Relaxed point defects in MgZr2N3 (Pnma)

Each is one defect in a periodic cell, named by the atoms that it adds and removes. Nearby atoms may have rearranged, and its site needn't be the most stable one. Unless it was free, the lattice is the bulk crystal's, which may come from another functional.

One interstitial N atom (Mg16N49Zr32), relaxed in r2SCAN with the lattice free:
97
Lattice="6.4025 9.0983 -0.0079 -6.4164 9.1081 0.0146 6.3925 -0.0013 9.5762" pbc="T T T"
Zr 4.014 5.686 0.742
Mg 0.773 1.128 0.758
N 0.836 3.408 0.807
Zr -2.397 5.686 0.777
Mg 0.77 5.684 0.775
N 4.008 7.949 0.771
N -2.404 7.966 0.785
N 0.823 7.96 0.817
Zr -2.394 10.244 0.785
Mg 0.759 10.243 0.769
Zr 4.008 10.229 0.772
N -2.397 12.519 0.793
N 0.825 12.518 0.814
N 4.005 12.505 0.769
Mg 0.767 14.792 0.779
N 0.817 17.061 0.807
Zr -0.793 3.398 2.331
Zr 5.615 7.949 2.329
Zr -0.795 7.962 2.341
Zr -0.795 12.538 2.346
Zr 2.41 3.42 2.404
N -0.778 5.686 2.374
N 2.424 5.683 2.375
Zr -4.004 7.968 2.416
Zr 2.406 7.954 2.406
N -3.991 10.247 2.391
N -0.787 10.241 2.381
N 2.412 10.226 2.372
N 5.632 10.221 2.356
Zr 2.406 12.497 2.412
N -0.768 14.791 2.392
N 2.421 14.793 2.366
N 4.038 3.414 3.938
N -2.377 7.977 3.945
N 4.035 7.956 3.941
N 7.182 8.006 3.927
N 4.069 12.423 3.9
Mg 4.062 14.755 3.896
N 0.805 3.414 3.973
Zr 0.83 5.685 3.986
Mg 3.996 5.688 3.982
N 0.8 7.957 3.979
Zr 0.805 10.222 3.969
Mg 3.984 10.208 3.975
Mg -2.425 10.272 3.981
Zr 7.211 10.25 3.955
N 0.776 12.481 3.958
Zr 0.887 14.8 4.05
N 2.643 14.279 5.325
Mg 8.879 8.216 5.498
Mg 2.42 3.413 5.554
Zr 5.579 3.403 5.556
N 2.36 5.684 5.6
N 5.579 5.681 5.57
Zr -0.832 7.972 5.576
Mg 2.423 7.96 5.552
Zr 5.587 7.963 5.588
N -0.826 10.242 5.573
N 2.359 10.203 5.599
N 5.594 10.23 5.569
N 8.771 10.291 5.585
Mg 2.427 12.324 5.551
Zr 5.568 12.499 5.562
N 5.599 14.789 5.557
N 2.058 15.461 5.841
Zr 4.002 1.15 7.148
Zr 3.968 5.686 7.123
Zr 3.989 10.226 7.147
Zr 3.906 14.802 7.052
N 3.97 3.417 7.166
N 7.156 3.372 7.181
N 0.76 7.959 7.174
N 3.96 7.956 7.165
N 7.097 8.038 7.235
N 10.405 8.003 7.172
Zr 0.77 10.231 7.222
Zr 7.173 10.243 7.221
N 3.985 12.475 7.184
N 7.16 12.52 7.165
Zr 7.153 14.785 7.209
Zr 7.149 5.61 7.261
N 5.569 1.136 8.741
N 5.525 14.786 8.707
Mg 5.613 3.391 8.791
N 2.365 5.69 8.767
N 5.539 5.692 8.755
N 8.783 5.681 8.768
Zr 2.361 7.961 8.767
Mg 5.608 7.968 8.792
Zr 8.755 7.97 8.751
N 2.374 10.229 8.779
N 8.778 10.236 8.763
N 5.551 10.253 8.753
Zr 2.381 12.495 8.77
Mg 5.6 12.521 8.772
Zr 8.773 12.515 8.765
Mg 5.595 17.058 8.774
